Relaxed crystal structures

Li4CuNCl2 (Immm), relaxed in HSE06:
{"group": "Immm", "cell": {"a": 3.648, "b": 5.906, "c": 11.61}, "sites": [["Li", "8l", 0, 0.2763, 0.3736], ["Cu", "2a", 0, 0, 0], ["N", "2b", 0, 0.5, 0.5], ["Cl", "4j", 0.5, 0, 0.3149]]}

La2NCl3 (Ibam), relaxed in HSE06:
{"group": "Ibam", "cell": {"a": 13.827, "b": 6.966, "c": 6.172}, "sites": [["La", "8j", 0.0931, 0.1758, 0], ["N", "4a", 0, 0, 0.25], ["Cl", "4b", 0.5, 0, 0.25], ["Cl", "8j", 0.1991, 0.818, 0]]}

Y2NCl3 (C2/c), relaxed in HSE06:
{"group": "I2/a", "cell": {"a": 6.091, "b": 6.689, "c": 13.147, "beta": 100.75}, "sites": [["Y", "8f", 0.046, 0.1693, 0.0909], ["N", "4e", 0.25, 0.9869, 0], ["Cl", "4e", 0.25, 0.4911, 0], ["Cl", "8f", 0.9783, 0.8623, 0.2215]]}

LaYNCl3 (P21/m), relaxed in HSE06:
{"group": "P2_1/m", "cell": {"a": 6.732, "b": 4.02, "c": 11.046, "beta": 100.2}, "sites": [["La", "2e", 0.9765, 0.25, 0.2935], ["Y", "2e", 0.1958, 0.75, 0.0574], ["N", "2e", 0.0533, 0.25, 0.1047], ["Cl", "2e", 0.6422, 0.75, 0.1128], ["Cl", "2e", 0.2784, 0.75, 0.3167], ["Cl", "2e", 0.7987, 0.75, 0.428]]}

Y2NCl3 (P21/m), relaxed in HSE06:
{"group": "P2_1/m", "cell": {"a": 7.008, "b": 3.871, "c": 10.607, "beta": 95.08}, "sites": [["Y", "2e", 1.0382, 0.25, 0.3066], ["Y", "2e", 0.1969, 0.75, 0.0389], ["N", "2e", 0.0543, 0.25, 0.1102], ["Cl", "2e", 0.6244, 0.75, 0.1071], ["Cl", "2e", 0.2996, 0.75, 0.3222], ["Cl", "2e", 0.8268, 0.75, 0.4086]]}

Lu2NCl3 (P21/m), relaxed in HSE06:
{"group": "P2_1/m", "cell": {"a": 7.005, "b": 3.749, "c": 10.525, "beta": 94.08}, "sites": [["Lu", "2e", 0.058, 0.25, 0.3075], ["Lu", "2e", 0.1932, 0.75, 0.0303], ["N", "2e", 0.059, 0.25, 0.1103], ["Cl", "2e", 0.6198, 0.75, 0.1073], ["Cl", "2e", 0.3139, 0.75, 0.332], ["Cl", "2e", 0.8383, 0.75, 0.3995]]}

Lu2NCl3 (P21/m), relaxed in HSE06:
{"group": "P2_1/m", "cell": {"a": 6.574, "b": 3.84, "c": 10.488, "beta": 102.19}, "sites": [["Lu", "2e", 1.0075, 0.25, 0.2987], ["Lu", "2e", 0.2052, 0.75, 0.0613], ["N", "2e", 0.0565, 0.25, 0.1081], ["Cl", "2e", 0.5785, 0.25, 0.1352], ["Cl", "2e", 0.2908, 0.75, 0.3397], ["Cl", "2e", 0.8122, 0.75, 0.3991]]}

Y2NCl3 (P21/m), relaxed in HSE06:
{"group": "P2_1/m", "cell": {"a": 6.653, "b": 3.948, "c": 10.549, "beta": 103.22}, "sites": [["Y", "2e", 0.0043, 0.25, 0.3005], ["Y", "2e", 0.2082, 0.75, 0.0647], ["N", "2e", 0.0563, 0.25, 0.1092], ["Cl", "2e", 0.5793, 0.25, 0.1363], ["Cl", "2e", 0.2888, 0.75, 0.3411], ["Cl", "2e", 0.8108, 0.75, 0.4021]]}

ZrNCl (R-3m), relaxed in HSE06:
{"group": "R-3m", "cell": {"a": 3.604, "c": 30.391}, "sites": [["Zr", "6c", 0, 0, 0.1239], ["N", "6c", 0, 0, 0.1947], ["Cl", "6c", 0, 0, 0.3981]]}

LuYNCl3 (P21/m), relaxed in HSE06:
{"group": "P2_1/m", "cell": {"a": 6.611, "b": 3.917, "c": 10.494, "beta": 102.04}, "sites": [["Y", "2e", 0.0037, 0.25, 0.2988], ["Lu", "2e", 0.2019, 0.75, 0.0606], ["N", "2e", 0.0597, 0.25, 0.1064], ["Cl", "2e", 0.5847, 0.25, 0.1348], ["Cl", "2e", 0.2895, 0.75, 0.3348], ["Cl", "2e", 0.8095, 0.75, 0.4047]]}

Ca2NCl (R-3m), relaxed in HSE06:
{"group": "R-3m", "cell": {"a": 3.651, "c": 19.81}, "sites": [["Ca", "6c", 0, 0, 0.2282], ["N", "3b", 0, 0, 0.5], ["Cl", "3a", 0, 0, 0]]}
